Relaxed point defects in ZrTa2N4 (Cmcm)

Each is one defect in a periodic cell, named by the atoms that it adds and removes. Nearby atoms may have rearranged, and its site needn't be the most stable one. Unless it was free, the lattice is the bulk crystal's, which may come from another functional.

O in place of one N atom (N55OTa28Zr14), relaxed in r2SCAN:
98
Lattice="0 -10.0748 0 0 0 10.2655 -10.5954 5.0374 0" pbc="T T T"
N -4.544 -4.976 0.12
N -1.514 -4.969 0.148
N -9.081 0.069 0.148
N -6.052 0.061 0.12
Ta 0 -6.508 0.663
Ta -2.98 -6.385 0.727
Ta -7.615 -1.348 0.727
Ta -6.034 -6.317 0.75
Ta -4.562 -1.28 0.75
Ta -1.533 -1.223 0.752
Ta -9.063 3.815 0.752
N 0 -2.68 1.147
N -4.498 -7.81 1.209
N -6.098 -2.773 1.209
N -3.047 -2.691 1.191
N -7.548 2.346 1.191
N -1.537 -7.875 1.309
N -9.058 -2.838 1.309
Zr -1.508 -3.804 2.405
Zr -9.087 1.234 2.405
N -9.077 -5.423 2.531
Zr -4.54 -3.798 2.48
N -1.518 -0.386 2.531
Zr -6.055 1.239 2.48
N -6.055 -5.42 2.565
N -3.032 -5.441 2.599
N 0 -5.423 2.581
N -7.564 -0.404 2.599
N -4.541 -0.382 2.565
Zr 0 -8.856 2.72
Zr -7.581 -3.8 2.687
Zr -3.014 1.237 2.687
N 0 -2.883 3.783
N -4.587 -7.785 3.932
N -3.038 -2.831 3.893
N -6.008 -2.748 3.932
N -7.558 2.207 3.893
N -1.51 -7.72 3.988
N -9.085 -2.682 3.988
Ta 0 -6.241 4.309
Ta -6.082 -6.364 4.39
Ta -3.031 -6.275 4.408
Ta -1.429 -1.436 4.429
Ta -4.513 -1.327 4.39
Ta -7.564 -1.237 4.408
Ta -9.167 3.601 4.429
N 0 -9.985 4.985
N -7.558 -4.99 4.969
N -3.038 0.048 4.969
N -4.538 -5.103 5.26
N -1.505 -5.13 5.319
N -9.09 -0.092 5.319
N -6.057 -0.065 5.26
Ta -1.605 -8.904 5.841
Ta -8.991 -3.867 5.841
Ta 0 -3.59 5.83
Ta -6.013 -3.753 5.882
Ta -2.972 -3.676 5.852
Ta -4.582 1.284 5.882
Ta -7.624 1.362 5.852
N -3.042 -7.388 6.328
O 0 -7.376 6.273
N -7.554 -2.35 6.328
N -4.491 -2.26 6.344
N -6.104 2.777 6.344
N -1.532 -2.192 6.44
N -9.063 2.845 6.44
Zr -4.543 -6.285 7.618
Zr -1.524 -6.249 7.576
Zr -9.071 -1.211 7.576
Zr -6.053 -1.248 7.618
N -3.032 -4.651 7.737
N 0 -4.663 7.73
N -9.09 -4.62 7.653
N -6.045 -4.647 7.7
N -7.564 0.386 7.737
N -4.551 0.391 7.7
N -1.505 0.418 7.653
Zr -7.584 -6.256 7.836
Zr -3.011 -1.218 7.836
Zr 0 -1.209 7.842
N 0 -7.208 8.881
N -3.038 -7.26 9.027
N -7.558 -2.223 9.027
N -4.586 -2.289 9.061
N -1.527 -2.348 9.092
N -9.068 2.69 9.092
N -6.009 2.748 9.061
Ta -3.038 -3.787 9.525
Ta 0 -3.785 9.494
Ta -6.078 -3.722 9.526
Ta -7.557 1.251 9.525
Ta -4.518 1.315 9.526
Ta -1.435 -8.642 9.565
Ta -9.161 -3.605 9.565
N -7.566 -5.1 10.095
N -3.03 -0.063 10.095
N 0 -0.072 10.112

One N vacancy (N55Ta28Zr14), relaxed in r2SCAN:
97
Lattice="0 -10.0748 0 0 0 10.2655 -10.5954 5.0374 0" pbc="T T T"
N -7.56 -5.037 0
N -4.562 -5.037 0
N -1.496 -5.037 0
N -9.099 0 0
N -6.034 0 0
N -3.036 0 0
Ta -1.481 -1.269 0.735
Ta -9.115 3.769 0.735
Ta -6.077 -6.322 0.773
Ta -3.018 -6.331 0.77
Ta 0 -6.34 0.826
Ta -7.578 -1.294 0.77
Ta -4.519 -1.284 0.773
N -4.551 -7.772 1.206
N -1.535 -7.76 1.214
N -9.06 -2.723 1.214
N -6.045 -2.735 1.206
N -3.045 -2.749 1.192
N 0 -2.741 1.184
N -7.55 2.289 1.192
Zr 0 -8.889 2.461
Zr -7.583 -3.785 2.537
Zr -1.51 -3.759 2.492
Zr -9.085 1.279 2.492
Zr -3.012 1.252 2.537
N -9.049 -5.453 2.564
N -6.055 -5.422 2.556
N -3.029 -5.396 2.554
N 0 -5.382 2.561
Zr -4.549 -3.794 2.554
N -7.567 -0.359 2.554
N -4.541 -0.385 2.556
N -1.546 -0.416 2.564
Zr -6.047 1.243 2.554
N -4.538 -7.81 3.907
N -1.518 -7.801 3.902
N -9.077 -2.764 3.902
N -6.057 -2.773 3.907
N -3.026 -2.771 3.905
N 0 -2.775 3.903
N -7.569 2.266 3.905
Ta 0 -6.352 4.441
Ta -6.053 -6.342 4.44
Ta -3.014 -6.336 4.43
Ta -7.581 -1.299 4.43
Ta -4.542 -1.304 4.44
Ta -1.51 -1.289 4.436
Ta -9.086 3.749 4.436
N -7.56 -5.037 5.133
N -4.536 -5.037 5.133
N -1.51 -5.037 5.133
N -9.085 0 5.133
N -6.06 0 5.133
N -3.035 0 5.133
N 0 0 5.133
Ta -1.51 -8.786 5.829
Ta -9.086 -3.749 5.829
Ta -6.053 -3.733 5.825
Ta -3.014 -3.739 5.836
Ta 0 -3.723 5.825
Ta -7.581 1.299 5.836
Ta -4.542 1.304 5.825
N -3.026 -7.304 6.36
N 0 -7.3 6.363
N -7.569 -2.266 6.36
N -4.538 -2.264 6.359
N -1.518 -2.274 6.363
N -9.077 2.764 6.363
N -6.057 2.773 6.359
Zr -7.583 -6.289 7.728
Zr -4.549 -6.28 7.711
N -6.055 -4.653 7.709
N -3.029 -4.679 7.711
N 0 -4.692 7.704
N -9.049 -4.622 7.701
Zr -3.012 -1.252 7.728
Zr -6.047 -1.243 7.711
N -7.567 0.359 7.711
N -4.541 0.385 7.709
N -1.546 0.416 7.701
Zr -1.51 -6.316 7.773
Zr -9.085 -1.279 7.773
Zr 0 -1.186 7.805
N -3.045 -7.326 9.073
N 0 -7.334 9.081
N -7.55 -2.289 9.073
N -4.551 -2.303 9.06
N -1.535 -2.314 9.051
N -9.06 2.723 9.051
N -6.045 2.735 9.06
Ta 0 -3.735 9.439
Ta -1.481 -8.806 9.53
Ta -9.115 -3.769 9.53
Ta -6.077 -3.753 9.492
Ta -3.018 -3.744 9.496
Ta -7.578 1.294 9.496
Ta -4.519 1.284 9.492
